Relaxed structures: Cmcm Fe3Al2Si4(001) on P-6m2 WC(10-11)

3 cells of Fe3Al2Si4(001) on 6 of WC(10-11), with [3-10] along [11-2-3]; the film is strained by +0.8% and −0.4% in the plane and +0.1% along its normal. The learned potential PET-MAD placed the film on the substrate, for up to three pairs of terminations. DFT then relaxed up to 6 Å on each side of the interface, with the rest of the substrate held and the rest of the film rigid, and the same atoms of each slab alone.

The interface (18 Al, 42 C, 27 Fe, 36 Si and 42 W atoms), relaxed in r2SCAN+rVV10:
165
Lattice="-2.9049 7.5774 0 -7.2623 -3.7887 0 0 0 40.32" pbc="T T F"
C -7.265 -0.844 6.679
C -4.36 -0.844 6.679
C -8.717 2.945 6.679
C -5.812 2.945 6.679
C -2.908 2.945 6.679
C -4.36 6.734 6.679
W -5.808 -2.392 6.966
W -7.26 1.397 6.966
W -4.355 1.397 6.966
W -1.45 1.397 6.966
W -5.808 5.185 6.966
W -2.903 5.185 6.966
C -7.263 -2.931 8.522
C -8.715 0.858 8.522
C -5.81 0.858 8.522
C -2.905 0.858 8.522
C -7.263 4.646 8.522
C -4.358 4.646 8.522
W -7.263 -0.765 8.814
W -4.358 -0.765 8.814
W -8.716 3.023 8.814
W -5.811 3.023 8.814
W -2.906 3.023 8.814
W -4.358 6.812 8.814
C -5.811 -1.276 10.417
C -2.906 -1.276 10.417
C -7.264 2.513 10.417
C -4.359 2.513 10.417
C -1.454 2.513 10.417
C -2.906 6.301 10.417
W -7.262 -2.887 10.722
W -8.715 0.901 10.722
W -5.81 0.901 10.722
W -2.905 0.901 10.722
W -7.262 4.69 10.722
W -4.357 4.69 10.722
C -7.262 0.393 12.3
C -4.357 0.393 12.3
C -1.453 0.393 12.3
C -8.715 4.182 12.3
C -5.81 4.182 12.3
C -2.905 4.182 12.3
W -5.81 -1.223 12.614
W -2.905 -1.223 12.614
W -7.262 2.566 12.614
W -4.357 2.566 12.614
W -1.453 2.566 12.614
W -2.905 6.355 12.614
C -7.263 -1.717 14.195
C -4.364 -1.719 14.185
C -8.718 2.063 14.192
C -5.815 2.057 14.189
C -2.907 2.059 14.179
C -4.358 5.849 14.182
W -4.366 0.448 14.485
W -7.269 0.451 14.498
W -1.452 0.451 14.489
W -8.718 4.241 14.492
W -5.82 4.232 14.485
W -2.91 4.236 14.486
C -2.911 -0.056 16.04
C -4.374 3.72 16.029
C -5.822 -0.048 16.078
C -7.272 3.748 16.052
C -1.466 3.743 16.073
C -2.9 7.54 16.066
W -7.261 -1.664 16.405
W -4.361 -1.667 16.386
W -8.733 2.143 16.399
W -5.827 2.115 16.4
W -2.927 2.091 16.369
W -4.364 5.901 16.353
C -5.798 -2.106 17.937
C -4.365 1.591 17.895
C -1.489 1.578 17.929
C -5.787 5.393 17.904
C -2.944 5.429 17.917
C -7.333 1.628 17.966
W -2.914 -0.051 18.216
W -4.307 3.749 18.199
W -1.502 3.767 18.204
W -5.84 -0.012 18.257
W -0.011 0.018 18.252
W -7.218 3.836 18.264
Si -4.082 5.822 19.593
Si -7.735 1.649 19.884
Si -1.645 1.64 19.869
Si -5.5 2.875 20.152
Si -8.687 4.084 20.239
Si -4.321 0.089 20.261
Al -6.857 -1.165 20.796
Al -3.059 3.741 20.75
Al -6.483 5.107 20.922
Fe -2.299 -0.322 21.016
Fe -6.01 1.034 21.266
Fe -9.575 2.315 21.255
Si -8.244 0.512 22.344
Fe -1.784 2.097 22.316
Si -3.943 1.489 22.364
Si -7.396 2.74 22.447
Si -4.348 5.54 22.43
Fe -5.658 -2.892 22.458
Si -0.55 0.207 22.472
Fe -5.23 3.361 22.456
Si -4.883 -0.708 22.685
Fe -2.712 -0.195 23.598
Fe -6.134 1.066 23.699
Fe -9.452 2.308 23.684
Al -7.062 -1.286 23.809
Al -3.111 3.747 23.772
Al -6.482 5.006 23.813
Si -1.98 1.704 24.748
Si -5.345 2.986 24.781
Si -8.73 4.267 24.786
Si -4.267 0.792 25.04
Si -3.769 7.096 25.033
Si -7.651 2.059 25.085
Al -3.1 -1.257 25.996
Al -6.49 0.006 25.996
Al -2.616 5.058 25.996
Fe -7.395 -2.347 26.154
Fe -3.522 2.704 26.154
Fe -6.911 3.967 26.154
Si -5.242 -1.804 27.396
Fe -4.41 0.394 27.395
Si -2.23 1.037 27.395
Fe -7.799 1.657 27.395
Si -5.619 2.299 27.395
Si -1.369 3.248 27.396
Si -9.008 3.562 27.395
Si -4.758 4.51 27.396
Fe -3.926 6.709 27.395
Fe -7.397 -2.347 28.635
Fe -3.524 2.705 28.635
Fe -6.913 3.968 28.635
Al -3.1 -1.256 28.794
Al -6.489 0.007 28.794
Al -2.616 5.059 28.794
Si -4.267 0.767 29.752
Si -7.656 2.03 29.752
Si -3.783 7.081 29.752
Si -1.967 1.719 30.027
Si -5.356 2.982 30.027
Si -8.745 4.245 30.027
Al -6.996 -1.283 30.95
Al -3.123 3.769 30.95
Al -6.512 5.031 30.95
Fe -2.699 -0.202 31.098
Fe -6.088 1.061 31.098
Fe -9.477 2.324 31.098
Fe -5.689 -2.936 32.3
Fe -1.815 2.115 32.3
Fe -5.204 3.378 32.3
Si -4.849 -0.737 32.417
Si -8.238 0.526 32.417
Si -4.365 5.578 32.417
Si -0.592 0.25 32.674
Si -3.981 1.513 32.674
Si -7.37 2.776 32.674
Fe -2.738 -0.291 33.451
Fe -6.127 0.972 33.451
Fe -9.517 2.235 33.451
Al -6.994 -1.304 33.682
Al -3.121 3.748 33.682
Al -6.51 5.011 33.682

The strained slab of Cmcm Fe3Al2Si4(001) alone (18 Al, 27 Fe and 36 Si atoms), relaxed in r2SCAN+rVV10:
81
Lattice="-2.9049 7.5774 0 -7.2623 -3.7887 0 0 0 26.88" pbc="T T F"
Si -4.447 0.473 6.582
Si -2.024 1.741 6.624
Si -7.829 1.751 6.574
Si -5.415 3.003 6.622
Si -8.801 4.265 6.622
Si -3.962 6.784 6.583
Al -7.027 -1.196 7.453
Al -3.156 3.856 7.453
Al -6.544 5.119 7.457
Fe -2.747 -0.144 7.771
Fe -6.138 1.119 7.773
Fe -9.523 2.381 7.772
Fe -5.748 -2.913 9.006
Si -4.915 -0.713 9.024
Si -0.648 0.27 8.984
Si -8.303 0.55 9.018
Si -4.038 1.533 8.984
Fe -1.875 2.137 9.006
Si -7.426 2.795 8.987
Fe -5.264 3.401 9.006
Si -4.429 5.602 9.025
Fe -2.762 -0.178 10.228
Fe -6.151 1.085 10.229
Fe -9.54 2.348 10.229
Al -7.063 -1.273 10.386
Al -3.188 3.778 10.386
Al -6.578 5.041 10.387
Si -2.021 1.755 11.355
Si -5.409 3.018 11.355
Si -8.799 4.281 11.355
Si -0.929 -0.45 11.625
Si -4.318 0.813 11.626
Si -7.707 2.076 11.626
Al -3.161 -1.234 12.577
Al -6.55 0.029 12.577
Al -2.677 5.081 12.577
Fe -7.455 -2.325 12.734
Fe -3.582 2.727 12.734
Fe -6.971 3.99 12.734
Si -5.302 -1.781 13.976
Fe -4.471 0.417 13.975
Si -2.29 1.059 13.975
Fe -7.86 1.68 13.975
Si -5.679 2.322 13.975
Si -1.429 3.27 13.976
Si -9.068 3.585 13.975
Si -4.818 4.533 13.976
Fe -3.986 6.731 13.975
Fe -7.458 -2.324 15.215
Fe -3.585 2.728 15.215
Fe -6.974 3.99 15.215
Al -3.16 -1.233 15.375
Al -6.55 0.03 15.375
Al -2.676 5.082 15.375
Si -0.938 -0.473 16.332
Si -4.327 0.79 16.332
Si -7.716 2.052 16.332
Si -2.028 1.742 16.608
Si -5.417 3.005 16.608
Si -8.806 4.268 16.608
Al -7.057 -1.26 17.53
Al -3.183 3.791 17.53
Al -6.572 5.054 17.53
Fe -2.759 -0.179 17.678
Fe -6.148 1.084 17.678
Fe -9.537 2.347 17.678
Fe -5.749 -2.913 18.88
Fe -1.876 2.138 18.88
Fe -5.265 3.401 18.88
Si -4.91 -0.714 18.997
Si -8.299 0.549 18.997
Si -4.426 5.601 18.997
Si -0.652 0.273 19.254
Si -4.041 1.535 19.254
Si -7.43 2.798 19.254
Fe -2.799 -0.268 20.031
Fe -6.188 0.995 20.031
Fe -9.577 2.258 20.031
Al -7.055 -1.281 20.263
Al -3.182 3.771 20.263
Al -6.571 5.034 20.263

The interface (18 Al, 42 C, 27 Fe, 36 Si and 42 W atoms), relaxed in r2SCAN+rVV10:
165
Lattice="-2.9049 7.5774 0 -7.2623 -3.7887 0 0 0 40.32" pbc="T T F"
C -7.265 -0.844 6.672
C -4.36 -0.844 6.672
C -8.717 2.945 6.672
C -5.812 2.945 6.672
C -2.908 2.945 6.672
C -4.36 6.734 6.672
W -5.808 -2.392 6.958
W -7.26 1.397 6.958
W -4.355 1.397 6.958
W -1.45 1.397 6.958
W -5.808 5.185 6.958
W -2.903 5.185 6.958
C -7.263 -2.931 8.514
C -8.715 0.858 8.514
C -5.81 0.858 8.514
C -2.905 0.858 8.514
C -7.263 4.646 8.514
C -4.358 4.646 8.514
W -7.263 -0.765 8.807
W -4.358 -0.765 8.807
W -8.716 3.023 8.807
W -5.811 3.023 8.807
W -2.906 3.023 8.807
W -4.358 6.812 8.807
C -5.811 -1.276 10.41
C -2.906 -1.276 10.41
C -7.264 2.513 10.41
C -4.359 2.513 10.41
C -1.454 2.513 10.41
C -2.906 6.301 10.41
W -7.262 -2.887 10.714
W -8.715 0.901 10.714
W -5.81 0.901 10.714
W -2.905 0.901 10.714
W -7.262 4.69 10.714
W -4.357 4.69 10.714
C -7.262 0.393 12.293
C -4.357 0.393 12.293
C -1.453 0.393 12.293
C -8.715 4.182 12.293
C -5.81 4.182 12.293
C -2.905 4.182 12.293
W -5.81 -1.223 12.606
W -2.905 -1.223 12.606
W -7.262 2.566 12.606
W -4.357 2.566 12.606
W -1.453 2.566 12.606
W -2.905 6.355 12.606
C -7.264 -1.729 14.169
C -4.357 -1.724 14.179
C -8.716 2.065 14.172
C -5.811 2.068 14.188
C -2.907 2.056 14.177
C -4.361 5.852 14.179
W -7.265 0.45 14.475
W -4.362 0.449 14.488
W -1.456 0.444 14.482
W -8.716 4.241 14.485
W -5.812 4.242 14.491
W -2.909 4.23 14.475
C -1.469 3.726 16.011
C -2.908 -0.067 16.086
C -5.818 -0.037 16.054
C -4.352 3.738 16.061
C -7.267 3.751 16.079
C -2.907 7.524 16.065
W -7.267 -1.678 16.35
W -4.36 -1.658 16.379
W -8.731 2.117 16.358
W -5.822 2.126 16.399
W -2.905 2.09 16.372
W -4.347 5.907 16.384
C -4.37 1.6 17.932
C -1.465 1.585 17.859
C -7.335 1.658 17.947
C -5.801 5.409 17.94
C -2.871 5.432 17.928
C -5.798 -2.139 17.965
W -7.222 -3.738 18.224
W -5.894 -0.014 18.211
W -1.455 3.72 18.175
W -7.308 3.843 18.226
W -4.316 3.814 18.223
W -2.863 -0.048 18.297
Al -8.603 1.998 19.715
Fe -5.902 5.064 19.843
Fe -5.681 -1.74 19.933
Al -4.393 1.491 19.957
Fe -2.254 3.278 20.305
Al -4.211 6.693 20.289
Si -4.377 3.722 20.767
Si -6.875 0.177 20.911
Si -7.713 -2.125 21.072
Si -3.737 -0.829 21.143
Fe -6.245 2.507 21.241
Fe -2.625 1.118 21.442
Fe -9.4 3.488 21.434
Si -7.362 4.457 21.414
Si -2.812 5.033 21.811
Fe -5.772 -1.56 22.521
Fe -5.152 4.811 22.546
Al -4.825 0.846 22.647
Fe -1.467 3.37 22.638
Al -1.369 -0.477 22.81
Al -7.934 1.921 22.776
Si -5.846 2.91 23.61
Si -2.497 1.523 23.675
Si -9.266 3.966 23.69
Si -3.522 3.716 23.865
Si -7.019 5.05 23.923
Si -7.426 -1.426 24.074
Al -5.219 -0.483 24.876
Al -8.566 0.695 24.925
Al -4.745 5.738 24.916
Fe -4.326 1.858 25.035
Fe -0.931 0.501 25.122
Fe -7.658 3.092 25.072
Si -6.083 -2.844 26.317
Fe -7.291 -0.939 26.317
Si -3.07 -0.004 26.318
Si -6.459 1.259 26.318
Si -2.21 2.207 26.317
Si -5.599 3.47 26.317
Fe -3.418 4.113 26.317
Fe -6.807 5.375 26.317
Si -2.586 6.311 26.318
Fe -0.915 0.539 27.557
Fe -4.304 1.802 27.557
Fe -7.693 3.065 27.557
Al -5.212 -0.552 27.716
Al -8.601 0.711 27.716
Al -4.728 5.762 27.716
Si -7.441 -1.325 28.669
Si -3.567 3.726 28.669
Si -6.957 4.989 28.669
Si -2.48 1.505 28.933
Si -5.869 2.768 28.933
Si -9.258 4.031 28.933
Al -1.317 -0.526 29.905
Al -4.706 0.737 29.905
Al -8.095 2 29.905
Fe -5.613 -1.607 30.038
Fe -1.74 3.445 30.038
Fe -5.129 4.707 30.038
Si -7.725 -2.059 31.261
Si -3.458 -1.068 31.301
Si -6.847 0.195 31.301
Fe -2.628 1.12 31.274
Fe -6.018 2.382 31.274
Si -3.852 2.993 31.261
Fe -9.407 3.645 31.274
Si -7.241 4.256 31.261
Si -2.974 5.246 31.301
Fe -5.608 -1.621 32.461
Fe -1.734 3.431 32.461
Fe -5.124 4.694 32.461
Al -1.334 -0.558 32.825
Al -4.723 0.705 32.825
Al -8.112 1.968 32.825
Si -7.307 -0.994 33.679
Si -2.454 1.582 33.657
Si -5.843 2.845 33.657
Si -9.232 4.108 33.657
Si -3.434 4.057 33.679
Si -6.823 5.32 33.679

The strained slab of Cmcm Fe3Al2Si4(001) alone (18 Al, 27 Fe and 36 Si atoms), relaxed in r2SCAN+rVV10:
81
Lattice="-2.9049 7.5774 0 -7.2623 -3.7887 0 0 0 26.88" pbc="T T F"
Al -1.472 -0.359 6.539
Al -4.861 0.904 6.539
Al -8.25 2.167 6.539
Fe -5.733 -1.383 6.842
Fe -1.86 3.668 6.842
Fe -5.249 4.931 6.842
Si -7.881 -1.926 7.676
Si -4.008 3.125 7.676
Si -7.397 4.389 7.676
Si -3.616 -0.918 7.776
Si -7.005 0.345 7.776
Si -3.132 5.397 7.776
Fe -2.784 1.257 7.949
Fe -6.174 2.52 7.949
Fe -9.562 3.783 7.949
Fe -5.776 -1.483 9.177
Fe -1.902 3.568 9.177
Fe -5.291 4.831 9.177
Al -1.477 -0.404 9.309
Al -4.866 0.859 9.309
Al -8.255 2.122 9.309
Si -2.637 1.64 10.248
Si -6.026 2.903 10.248
Si -9.415 4.166 10.248
Si -7.61 -1.217 10.538
Si -3.737 3.834 10.538
Si -7.126 5.097 10.538
Al -5.378 -0.428 11.483
Al -8.768 0.834 11.483
Al -4.894 5.886 11.483
Fe -1.076 0.663 11.668
Fe -4.465 1.926 11.668
Fe -7.854 3.189 11.668
Si -6.25 -2.729 12.899
Fe -4.07 -2.087 12.899
Fe -7.459 -0.824 12.899
Si -3.238 0.111 12.9
Si -6.627 1.374 12.9
Si -2.377 2.322 12.899
Si -5.766 3.585 12.899
Fe -3.586 4.227 12.899
Si -2.754 6.426 12.9
Fe -1.083 0.654 14.139
Fe -4.472 1.917 14.139
Fe -7.861 3.18 14.139
Al -5.38 -0.437 14.298
Al -8.769 0.826 14.298
Al -4.896 5.877 14.298
Si -7.608 -1.21 15.251
Si -3.735 3.841 15.251
Si -7.124 5.104 15.251
Si -2.647 1.62 15.514
Si -6.036 2.883 15.514
Si -9.425 4.145 15.514
Al -1.484 -0.411 16.487
Al -4.873 0.852 16.487
Al -8.262 2.115 16.487
Fe -5.781 -1.492 16.62
Fe -1.908 3.559 16.62
Fe -5.297 4.822 16.62
Si -7.892 -1.944 17.843
Si -4.019 3.108 17.843
Si -7.408 4.371 17.843
Si -3.626 -0.953 17.882
Si -7.014 0.309 17.882
Fe -2.796 1.235 17.856
Fe -6.185 2.497 17.856
Fe -9.574 3.76 17.856
Si -3.141 5.361 17.882
Fe -5.775 -1.506 19.043
Fe -1.902 3.546 19.043
Fe -5.291 4.809 19.043
Al -1.502 -0.443 19.407
Al -4.891 0.82 19.407
Al -8.28 2.083 19.407
Si -6.495 -3.355 20.239
Si -2.622 1.697 20.239
Si -6.011 2.96 20.239
Si -7.475 -0.879 20.261
Si -3.602 4.172 20.261
Si -6.991 5.435 20.261

The interface (18 Al, 42 C, 27 Fe, 36 Si and 42 W atoms), relaxed in r2SCAN+rVV10:
165
Lattice="-2.9049 7.5774 0 -7.2623 -3.7887 0 0 0 40.96" pbc="T T F"
C -7.265 -0.844 6.756
C -4.36 -0.844 6.756
C -8.717 2.945 6.756
C -5.812 2.945 6.756
C -2.908 2.945 6.756
C -4.36 6.734 6.756
W -5.808 -2.392 7.043
W -7.26 1.397 7.043
W -4.355 1.397 7.043
W -1.45 1.397 7.043
W -5.808 5.185 7.043
W -2.903 5.185 7.043
C -7.263 -2.931 8.599
C -8.715 0.858 8.599
C -5.81 0.858 8.599
C -2.905 0.858 8.599
C -7.263 4.646 8.599
C -4.358 4.646 8.599
W -7.263 -0.765 8.892
W -4.358 -0.765 8.892
W -8.716 3.023 8.892
W -5.811 3.023 8.892
W -2.906 3.023 8.892
W -4.358 6.812 8.892
C -5.811 -1.276 10.495
C -2.906 -1.276 10.495
C -7.264 2.513 10.495
C -4.359 2.513 10.495
C -1.454 2.513 10.495
C -2.906 6.301 10.495
W -7.262 -2.887 10.799
W -8.715 0.901 10.799
W -5.81 0.901 10.799
W -2.905 0.901 10.799
W -7.262 4.69 10.799
W -4.357 4.69 10.799
C -7.262 0.393 12.377
C -4.357 0.393 12.377
C -1.453 0.393 12.377
C -8.715 4.182 12.377
C -5.81 4.182 12.377
C -2.905 4.182 12.377
W -5.81 -1.223 12.691
W -2.905 -1.223 12.691
W -7.262 2.566 12.691
W -4.357 2.566 12.691
W -1.453 2.566 12.691
W -2.905 6.355 12.691
C -7.264 -1.727 14.265
C -4.355 -1.734 14.262
C -8.717 2.058 14.269
C -5.811 2.057 14.264
C -2.905 2.064 14.269
C -4.357 5.847 14.267
W -7.267 0.448 14.567
W -4.355 0.45 14.562
W -1.458 0.451 14.562
W -8.715 4.233 14.567
W -5.809 4.231 14.567
W -2.907 4.235 14.572
C -5.804 -0.066 16.116
C -2.901 -0.062 16.129
C -7.259 3.715 16.142
C -4.355 3.74 16.146
C -2.915 7.512 16.117
C -1.459 3.732 16.167
W -4.354 -1.684 16.435
W -7.265 -1.661 16.454
W -8.73 2.099 16.468
W -5.809 2.112 16.456
W -2.905 2.12 16.468
W -4.371 5.899 16.46
C -5.77 -2.18 18.023
C -7.281 1.573 17.961
C -4.359 1.613 18.02
C -1.447 1.618 18.017
C -2.929 5.401 18.037
C -5.84 5.384 18.09
W -10.128 3.798 18.203
W -5.831 -0.032 18.251
W -2.891 -0.015 18.273
W -7.271 3.744 18.346
W -1.481 3.744 18.426
W -4.376 3.766 18.36
Si -4.429 -1.594 19.523
Si -4.055 6.076 19.707
Si -6.907 1.455 19.831
Al -4.258 1.603 20.124
Al -1.453 1.237 20.218
Al -8.738 3.217 20.546
Si -5.845 3.518 20.671
Fe -3.683 4.147 20.747
Fe -7.827 -0.343 20.793
Fe -7.392 4.908 21.347
Si -6.727 -2.233 21.804
Fe -3.266 0.278 21.84
Si -5.64 -0.04 21.913
Fe -3.383 6.736 21.882
Si -9.106 1.193 22.023
Fe -6.959 1.895 22.025
Si -2.568 2.629 22.042
Si -5.329 5.53 22.064
Al -4.84 2.289 23.215
Fe -7.787 -0.496 23.253
Al -8.227 3.54 23.316
Fe -3.72 4.45 23.295
Fe -4.456 -1.742 23.358
Al -1.381 0.879 23.393
Si -3.649 0.174 24.276
Si -6.99 1.508 24.322
Si -3.147 6.437 24.317
Si -5.444 5.526 24.607
Si -5.942 -0.725 24.654
Si -1.999 4.293 24.708
Al -0.887 2.24 25.582
Al -4.276 3.503 25.582
Al -7.665 4.766 25.582
Fe -1.793 -0.114 25.739
Fe -5.182 1.149 25.739
Fe -8.571 2.412 25.739
Si -6.902 -3.359 26.981
Fe -6.07 -1.161 26.98
Si -3.89 -0.518 26.98
Si -7.279 0.745 26.98
Si -3.029 1.692 26.981
Si -6.418 2.955 26.981
Fe -2.197 3.891 26.98
Fe -5.586 5.154 26.98
Si -3.406 5.796 26.98
Fe -1.795 -0.113 28.22
Fe -5.184 1.15 28.22
Fe -8.573 2.413 28.22
Al -0.887 2.241 28.38
Al -4.276 3.504 28.38
Al -7.665 4.767 28.38
Si -5.922 -0.777 29.329
Si -2.049 4.275 29.329
Si -5.438 5.538 29.329
Si -3.619 0.186 29.608
Si -7.008 1.448 29.608
Si -3.135 6.5 29.608
Al -1.391 0.957 30.587
Al -4.78 2.22 30.587
Al -8.169 3.483 30.587
Fe -4.358 -1.753 30.675
Fe -7.747 -0.49 30.675
Fe -3.874 4.561 30.675
Fe -3.476 0.556 31.917
Fe -6.865 1.819 31.917
Fe -2.991 6.87 31.917
Si -6.519 -2.317 32.055
Si -5.654 -0.083 32.084
Si -9.043 1.18 32.084
Si -2.646 2.735 32.055
Si -6.035 3.998 32.055
Si -5.17 6.231 32.084
Fe -4.384 -1.809 33.048
Fe -7.773 -0.546 33.048
Fe -3.9 4.506 33.048
Al -1.393 0.949 33.507
Al -4.782 2.212 33.507
Al -8.171 3.475 33.507
Si -3.696 -0.019 34.188
Si -7.085 1.243 34.188
Si -3.212 6.295 34.188

The strained slab of Cmcm Fe3Al2Si4(001) alone (18 Al, 27 Fe and 36 Si atoms), relaxed in r2SCAN+rVV10:
81
Lattice="-2.9049 7.5774 0 -7.2623 -3.7887 0 0 0 28" pbc="T T F"
Si -3.689 -0.138 6.714
Si -7.079 1.125 6.713
Si -3.205 6.177 6.713
Al -1.376 0.88 7.334
Al -4.765 2.143 7.334
Al -8.154 3.406 7.334
Fe -4.38 -1.899 7.931
Fe -7.769 -0.636 7.931
Fe -3.896 4.415 7.931
Si -6.52 -2.423 8.835
Si -2.647 2.628 8.834
Si -6.036 3.891 8.835
Si -5.655 -0.177 8.879
Si -9.044 1.085 8.879
Si -5.171 6.137 8.879
Fe -3.478 0.459 9.027
Fe -6.867 1.722 9.027
Fe -2.994 6.773 9.027
Fe -4.346 -1.817 10.284
Fe -7.735 -0.554 10.284
Fe -3.862 4.497 10.284
Al -1.379 0.896 10.357
Al -4.768 2.159 10.357
Al -8.157 3.421 10.357
Si -3.608 0.116 11.346
Si -6.997 1.379 11.346
Si -3.124 6.431 11.346
Si -5.902 -0.822 11.648
Si -2.029 4.229 11.648
Si -5.418 5.492 11.648
Al -0.875 2.178 12.601
Al -4.264 3.441 12.601
Al -7.653 4.704 12.601
Fe -1.78 -0.176 12.758
Fe -5.169 1.087 12.758
Fe -8.558 2.35 12.758
Si -6.89 -3.421 14
Fe -6.058 -1.223 13.999
Si -3.877 -0.58 13.999
Si -7.266 0.683 13.999
Si -3.016 1.631 14
Si -6.406 2.893 14
Fe -2.184 3.829 13.999
Fe -5.574 5.092 13.999
Si -3.393 5.734 13.999
Fe -1.783 -0.175 15.239
Fe -5.172 1.088 15.239
Fe -8.561 2.351 15.239
Al -0.874 2.179 15.398
Al -4.263 3.442 15.398
Al -7.653 4.705 15.398
Si -5.91 -0.839 16.348
Si -2.037 4.213 16.348
Si -5.426 5.476 16.348
Si -3.607 0.124 16.627
Si -6.996 1.387 16.627
Si -3.123 6.438 16.627
Al -1.378 0.896 17.605
Al -4.768 2.158 17.605
Al -8.156 3.421 17.605
Fe -4.346 -1.815 17.694
Fe -7.734 -0.552 17.694
Fe -3.861 4.499 17.694
Fe -3.463 0.494 18.936
Fe -6.852 1.757 18.936
Fe -2.979 6.808 18.936
Si -6.506 -2.379 19.074
Si -5.641 -0.145 19.103
Si -9.03 1.118 19.103
Si -2.633 2.673 19.074
Si -6.022 3.936 19.074
Si -5.157 6.17 19.103
Fe -4.372 -1.871 20.067
Fe -7.761 -0.608 20.067
Fe -3.888 4.444 20.067
Al -1.38 0.887 20.526
Al -4.769 2.15 20.526
Al -8.158 3.413 20.526
Si -3.683 -0.081 21.207
Si -7.073 1.182 21.207
Si -3.199 6.233 21.207
